Relaxed structures: Fm-3m NbC(100) on P-3m1 PtSe2(0001)

6 cells of NbC(100) on 5 of PtSe2(0001), with [01-1] along [1-100]; the film is strained by +2.1% and −1.8% in the plane and +0.2% along its normal. The learned potential PET-MAD placed the film on the substrate, for up to three pairs of terminations. DFT then relaxed up to 6 Å on each side of the interface, with the rest of the substrate held and the rest of the film rigid, and the same atoms of each slab alone.

The interface (36 C, 36 Nb, 15 Pt and 30 Se atoms), relaxed in r2SCAN+rVV10:
117
Lattice="0 6.461 0 -9.3257 -3.2305 0 0 0 40.32" pbc="T T F"
Se -7.455 -2.155 6.61
Se -9.32 1.076 6.61
Se -5.59 1.076 6.61
Se -1.86 1.076 6.61
Se -3.725 4.306 6.61
Pt -7.455 -0.001 7.915
Pt -3.725 -0.001 7.915
Pt -9.32 3.23 7.915
Pt -5.59 3.229 7.915
Pt -1.86 3.23 7.915
Se -9.323 -1.078 9.201
Se -5.593 -1.078 9.201
Se -7.458 2.153 9.201
Se -3.728 2.153 9.201
Se -1.863 5.383 9.201
Se -7.461 -2.154 11.901
Se -5.595 1.077 11.901
Se -1.865 1.077 11.901
Se -3.73 4.307 11.901
Se 0 4.307 11.901
Pt -7.461 0 13.203
Pt -3.73 0 13.203
Pt 0 0 13.203
Pt -5.595 3.231 13.203
Pt -1.865 3.231 13.203
Se -5.595 -1.077 14.506
Se -7.461 2.154 14.506
Se -3.73 2.154 14.506
Se 0 2.154 14.506
Se -1.865 5.384 14.506
Se -7.472 -2.15 17.132
Se -5.605 1.106 17.108
Se -1.862 1.079 17.134
Se -3.737 4.337 17.111
Se -0.01 4.365 17.131
Pt -7.465 0.027 18.408
Pt -3.74 0.028 18.419
Pt -5.604 3.255 18.421
Pt -1.88 3.255 18.41
Pt -0.008 0.031 18.47
Se -5.656 -1.062 19.723
Se -3.693 2.17 19.723
Se -0.008 2.198 19.723
Se -7.405 2.135 19.756
Se -1.955 5.364 19.758
C -4.663 0.529 22.435
C -1.55 0.534 22.439
C -7.774 3.766 22.444
C -4.665 3.76 22.443
Nb -6.188 -1.086 22.517
C -7.777 0.525 22.45
Nb -3.14 2.146 22.519
Nb -0.001 2.156 22.516
C -1.553 3.755 22.452
Nb -3.072 5.374 22.549
Nb -6.254 2.141 22.553
Nb 0 5.382 22.595
Nb -7.778 -2.646 24.703
C -6.2 -1.086 24.663
Nb -7.76 0.482 24.704
Nb -4.659 0.532 24.696
Nb -1.563 0.581 24.704
C -0.001 2.148 24.674
C -6.231 2.151 24.654
C -3.127 2.152 24.663
Nb -1.553 3.711 24.703
Nb -4.667 3.766 24.695
C -3.095 5.375 24.653
C 0 5.379 24.657
Nb -6.229 -1.076 26.894
Nb -3.117 -1.071 26.881
C -7.777 0.54 26.938
C -4.663 0.532 26.937
C -1.551 0.526 26.939
Nb -6.208 2.141 26.879
Nb -3.098 2.139 26.893
Nb 0 2.154 26.902
C -7.766 3.756 26.941
C -4.663 3.762 26.939
C -1.559 3.771 26.939
Nb 0.001 5.38 26.876
C -6.217 -1.082 29.151
Nb -7.771 0.534 29.151
Nb -4.663 0.534 29.151
Nb -1.554 0.533 29.151
C -6.217 2.149 29.151
C -3.109 2.149 29.151
C 0 2.149 29.151
Nb -7.771 3.764 29.151
Nb -4.663 3.764 29.151
Nb -1.554 3.764 29.151
C -3.109 5.379 29.151
C 0 5.379 29.151
Nb -9.324 -1.081 31.348
Nb -6.215 -1.081 31.348
Nb -9.324 2.149 31.348
Nb -6.215 2.149 31.348
Nb -3.107 2.149 31.348
Nb -3.107 5.38 31.348
C -7.769 0.534 31.403
C -4.661 0.534 31.403
C -1.552 0.534 31.403
C -7.769 3.764 31.403
C -4.661 3.764 31.403
C -1.552 3.764 31.403
Nb -7.768 0.536 33.466
Nb -4.659 0.536 33.466
Nb -1.55 0.536 33.466
Nb -7.768 3.767 33.466
Nb -4.659 3.767 33.466
Nb -1.55 3.767 33.466
C -9.321 -1.081 33.68
C -6.213 -1.081 33.68
C -9.321 2.149 33.68
C -6.213 2.149 33.68
C -3.104 2.149 33.68
C -3.104 5.38 33.68

The strained slab of Fm-3m NbC(100) alone (36 C and 36 Nb atoms), relaxed in r2SCAN+rVV10:
72
Lattice="0 6.461 0 -9.3257 -3.2305 0 0 0 25.6" pbc="T T F"
C -7.761 -2.679 7.184
C -7.761 0.552 7.184
C -4.653 0.552 7.184
C -1.544 0.552 7.184
C -4.653 3.782 7.184
C -1.544 3.782 7.184
Nb -9.316 -1.063 7.362
Nb -6.207 -1.063 7.362
Nb -3.099 -1.063 7.362
Nb -9.316 2.167 7.362
Nb -6.207 2.167 7.362
Nb -3.099 2.167 7.362
C -9.316 -1.063 9.43
C -6.208 -1.063 9.43
C -3.099 -1.063 9.43
C -9.316 2.167 9.43
C -6.207 2.167 9.43
C -3.099 2.167 9.43
Nb -7.762 -2.679 9.5
Nb -7.762 0.552 9.5
Nb -4.653 0.552 9.5
Nb -1.544 0.552 9.5
Nb -4.653 3.783 9.5
Nb -1.544 3.783 9.5
C -7.762 -2.679 11.717
Nb -9.317 -1.063 11.67
Nb -6.208 -1.063 11.67
Nb -3.1 -1.063 11.67
C -7.762 0.552 11.717
C -4.654 0.552 11.717
C -1.545 0.552 11.717
Nb -9.317 2.167 11.67
Nb -6.208 2.167 11.67
Nb -3.1 2.167 11.67
C -4.654 3.782 11.717
C -1.545 3.782 11.717
Nb -7.762 -2.679 13.927
C -9.316 -1.063 13.927
C -6.208 -1.063 13.927
C -3.099 -1.063 13.927
Nb -7.762 0.552 13.927
Nb -4.653 0.552 13.927
Nb -1.545 0.552 13.927
C -9.316 2.167 13.927
C -6.208 2.167 13.927
C -3.099 2.167 13.927
Nb -4.653 3.782 13.927
Nb -1.545 3.782 13.927
Nb -9.314 -1.063 16.125
Nb -6.205 -1.063 16.125
Nb -3.097 -1.063 16.125
Nb -9.314 2.168 16.125
Nb -6.205 2.168 16.125
Nb -3.097 2.168 16.125
C -7.76 -2.679 16.18
C -7.76 0.552 16.18
C -4.651 0.552 16.18
C -1.543 0.552 16.18
C -4.651 3.782 16.18
C -1.543 3.782 16.18
Nb -7.758 -2.676 18.242
Nb -7.758 0.555 18.242
Nb -4.649 0.555 18.242
Nb -1.541 0.555 18.242
Nb -4.649 3.785 18.242
Nb -1.541 3.785 18.242
C -9.312 -1.063 18.456
C -6.203 -1.063 18.456
C -3.095 -1.063 18.456
C -9.312 2.167 18.456
C -6.203 2.167 18.456
C -3.095 2.167 18.456
